Relaxed structures: Fm-3m Xe(111) on Cmce BaSiN2(010)

8 cells of Xe(111) on 3 of BaSiN2(010), with [1-21] along [001]; the film is strained by +1.0% and −3.0% in the plane and +0.7% along its normal. The learned potential PET-MAD placed the film on the substrate, for up to three pairs of terminations. DFT then relaxed up to 6 Å on each side of the interface, with the rest of the substrate held and the rest of the film rigid, and the same atoms of each slab alone.

The interface (Ba48N96Si48Xe48), relaxed in r2SCAN+rVV10:
240
Lattice="0 7.5741 0 -16.7983 0 0 0 0 56" pbc="T T F"
Ba -13.994 0.371 7.034
Ba -8.394 0.371 7.034
Ba -2.795 0.371 7.034
Ba -16.794 3.434 7.028
Ba -11.195 3.434 7.028
Ba -5.595 3.434 7.028
N -11.199 0.67 7.742
N -5.6 0.67 7.742
N 0 0.67 7.742
N -13.997 3.132 7.744
N -8.398 3.132 7.744
N -2.798 3.132 7.744
N -15.398 5.685 7.83
N -12.597 5.688 7.827
N -9.798 5.685 7.83
N -6.998 5.688 7.827
N -4.199 5.685 7.83
N -1.398 5.688 7.827
Si -13.996 4.818 8.308
Si -8.396 4.818 8.308
Si -2.797 4.818 8.308
Si -16.796 6.558 8.308
Si -11.197 6.558 8.308
Si -5.598 6.558 8.308
Si -16.796 1.087 9.469
Si -11.196 1.087 9.469
Si -5.597 1.087 9.469
Si -13.995 2.716 9.47
Si -8.396 2.716 9.47
Si -2.796 2.716 9.47
N -15.395 1.901 10.032
N -12.597 1.9 10.033
N -9.796 1.901 10.032
N -6.998 1.9 10.033
N -4.196 1.901 10.032
N -1.398 1.9 10.033
N -13.996 4.391 10.041
N -8.396 4.391 10.041
N -2.797 4.391 10.041
N -16.797 6.987 10.039
N -11.197 6.987 10.039
N -5.598 6.987 10.039
Ba -11.198 4.317 10.764
Ba -5.598 4.317 10.764
Ba 0.001 4.317 10.764
Ba -13.995 7.06 10.761
Ba -8.395 7.06 10.761
Ba -2.796 7.06 10.761
Ba -11.199 0.492 12.711
Ba -5.599 0.492 12.711
Ba 0 0.492 12.711
Ba -13.999 3.295 12.711
Ba -8.399 3.295 12.711
Ba -2.8 3.295 12.711
N -13.999 0.611 13.426
N -8.399 0.611 13.426
N -2.8 0.611 13.426
N -11.199 3.176 13.426
N -5.599 3.176 13.426
N 0 3.176 13.426
N -15.398 5.681 13.476
N -12.599 5.681 13.476
N -9.799 5.681 13.476
N -6.999 5.681 13.476
N -4.2 5.681 13.476
N -1.4 5.681 13.476
Si -11.199 4.85 14.021
Si -5.599 4.85 14.021
Si 0 4.85 14.021
Si -13.999 6.511 14.021
Si -8.399 6.511 14.021
Si -2.8 6.511 14.021
Si -13.999 1.063 15.142
Si -8.399 1.063 15.142
Si -2.8 1.063 15.142
Si -11.199 2.724 15.142
Si -5.599 2.724 15.142
Si 0 2.724 15.142
N -15.398 1.893 15.686
N -12.599 1.893 15.686
N -9.799 1.893 15.686
N -6.999 1.893 15.686
N -4.2 1.893 15.686
N -1.4 1.893 15.686
N -11.199 4.398 15.736
N -5.599 4.398 15.736
N 0 4.398 15.736
N -13.999 6.963 15.736
N -8.399 6.963 15.736
N -2.8 6.963 15.736
Ba -13.999 4.279 16.452
Ba -8.399 4.279 16.452
Ba -2.8 4.279 16.452
Ba -11.199 7.082 16.452
Ba -5.599 7.082 16.452
Ba 0 7.082 16.452
Ba -13.999 0.492 18.396
Ba -8.399 0.492 18.396
Ba -2.8 0.492 18.396
Ba -11.199 3.295 18.396
Ba -5.599 3.295 18.396
Ba 0 3.295 18.396
N -11.199 0.611 19.112
N -5.599 0.611 19.112
N 0 0.611 19.112
N -13.999 3.176 19.112
N -8.399 3.176 19.112
N -2.8 3.176 19.112
N -15.398 5.681 19.161
N -12.599 5.681 19.161
N -9.799 5.681 19.161
N -6.999 5.681 19.161
N -4.2 5.681 19.161
N -1.4 5.681 19.161
Si -13.999 4.85 19.706
Si -8.399 4.85 19.706
Si -2.8 4.85 19.706
Si -11.199 6.511 19.706
Si -5.599 6.511 19.706
Si 0 6.511 19.706
Si -11.199 1.063 20.827
Si -5.599 1.063 20.827
Si 0 1.063 20.827
Si -13.999 2.724 20.827
Si -8.399 2.724 20.827
Si -2.8 2.724 20.827
N -15.398 1.893 21.372
N -12.599 1.893 21.372
N -9.799 1.893 21.372
N -6.999 1.893 21.372
N -4.2 1.893 21.372
N -1.4 1.893 21.372
N -13.999 4.398 21.421
N -8.399 4.398 21.421
N -2.8 4.398 21.421
N -11.199 6.963 21.421
N -5.599 6.963 21.421
N 0 6.963 21.421
Ba -11.199 4.279 22.137
Ba -5.599 4.279 22.137
Ba 0 4.279 22.137
Ba -13.999 7.082 22.137
Ba -8.399 7.082 22.137
Ba -2.8 7.082 22.137
Ba -11.199 0.513 24.08
Ba -5.602 0.503 24.082
Ba -0.003 0.516 24.079
Ba -14.001 3.274 24.08
Ba -8.402 3.262 24.077
Ba -2.8 3.265 24.078
N -13.999 0.6 24.815
N -8.396 0.584 24.803
N -2.814 0.588 24.807
N -16.796 3.193 24.803
N -11.213 3.187 24.807
N -5.601 3.175 24.815
N -15.402 5.686 24.833
N -12.601 5.686 24.839
N -9.802 5.67 24.825
N -7.002 5.663 24.834
N -4.202 5.664 24.839
N -1.403 5.681 24.824
Si -5.603 4.844 25.392
Si -11.203 4.855 25.385
Si -0.003 4.861 25.382
Si -14.002 6.505 25.39
Si -8.402 6.489 25.382
Si -2.805 6.494 25.384
Si -14.004 1.032 26.55
Si -8.402 1.016 26.538
Si -2.808 1.022 26.542
Si -11.207 2.754 26.542
Si -0.004 2.759 26.538
Si -5.604 2.744 26.551
N -15.404 1.897 27.022
N -12.605 1.895 27.032
N -9.805 1.883 26.996
N -7.004 1.878 27.023
N -4.207 1.88 27.033
N -1.406 1.892 26.997
N -11.198 4.434 27.112
N -5.606 4.425 27.121
N -0.007 4.438 27.107
N -14.005 6.925 27.118
N -8.406 6.911 27.108
N -2.799 6.916 27.111
Ba -8.405 4.151 27.739
Ba -2.803 4.16 27.742
Ba -11.202 7.189 27.742
Ba -0.006 7.197 27.74
Ba -14.006 4.17 27.759
Ba -5.606 7.18 27.762
Xe -14.191 1.654 30.771
Xe -1.613 1.808 30.779
Xe -9.995 1.934 30.783
Xe -5.805 2.087 30.799
Xe -16.281 5.432 31.075
Xe -12.118 5.531 31.091
Xe -3.706 5.783 31.1
Xe -7.859 5.852 31.095
Xe -16.296 0.548 34.509
Xe -12.084 0.575 34.486
Xe -7.885 0.626 34.537
Xe -3.7 0.617 34.532
Xe -9.981 4.353 34.537
Xe -14.204 4.301 34.576
Xe -1.615 4.33 34.551
Xe -5.797 4.383 34.579
Xe -16.296 3.032 38.088
Xe -12.096 3.032 38.088
Xe -7.897 3.032 38.088
Xe -3.697 3.032 38.088
Xe -14.196 6.819 38.088
Xe -9.996 6.819 38.088
Xe -5.797 6.819 38.088
Xe -1.597 6.819 38.088
Xe -14.196 1.77 41.648
Xe -9.996 1.77 41.648
Xe -5.797 1.77 41.648
Xe -1.597 1.77 41.648
Xe -16.296 5.557 41.648
Xe -12.096 5.557 41.648
Xe -7.897 5.557 41.648
Xe -3.697 5.557 41.648
Xe -16.304 0.455 45.282
Xe -12.104 0.455 45.282
Xe -7.904 0.455 45.282
Xe -3.705 0.455 45.282
Xe -14.204 4.242 45.282
Xe -10.004 4.242 45.282
Xe -5.805 4.242 45.282
Xe -1.605 4.242 45.282
Xe -16.303 2.915 48.902
Xe -12.103 2.915 48.902
Xe -7.903 2.915 48.902
Xe -3.704 2.915 48.902
Xe -14.203 6.702 48.902
Xe -10.003 6.702 48.902
Xe -5.804 6.702 48.902
Xe -1.604 6.702 48.902

The strained slab of Fm-3m Xe(111) alone (Xe48), relaxed in r2SCAN+rVV10:
48
Lattice="0 7.5741 0 -16.7983 0 0 0 0 32" pbc="T T F"
Xe -14.196 1.859 6.981
Xe -10.007 1.878 6.993
Xe -5.803 1.877 6.998
Xe -1.602 1.86 7.021
Xe -16.3 5.639 7.01
Xe -12.102 5.649 7.013
Xe -7.908 5.665 7.015
Xe -3.707 5.661 7.017
Xe -16.307 0.569 10.592
Xe -12.105 0.558 10.616
Xe -7.91 0.571 10.598
Xe -3.713 0.58 10.617
Xe -14.21 4.342 10.601
Xe -10.012 4.349 10.617
Xe -5.814 4.363 10.607
Xe -1.616 4.364 10.612
Xe -16.296 3.002 14.205
Xe -12.096 3.002 14.205
Xe -7.896 3.002 14.205
Xe -3.697 3.002 14.205
Xe -14.196 6.789 14.205
Xe -9.996 6.789 14.205
Xe -5.797 6.789 14.205
Xe -1.597 6.789 14.205
Xe -14.196 1.739 17.765
Xe -9.996 1.739 17.765
Xe -5.797 1.739 17.765
Xe -1.597 1.739 17.765
Xe -16.296 5.527 17.765
Xe -12.096 5.527 17.765
Xe -7.896 5.527 17.765
Xe -3.697 5.527 17.765
Xe -16.303 0.425 21.399
Xe -12.104 0.425 21.399
Xe -7.904 0.425 21.399
Xe -3.705 0.425 21.399
Xe -14.204 4.212 21.399
Xe -10.004 4.212 21.399
Xe -5.804 4.212 21.399
Xe -1.605 4.212 21.399
Xe -16.302 2.884 25.019
Xe -12.103 2.884 25.019
Xe -7.903 2.884 25.019
Xe -3.703 2.884 25.019
Xe -14.202 6.671 25.019
Xe -10.003 6.671 25.019
Xe -5.803 6.671 25.019
Xe -1.604 6.671 25.019
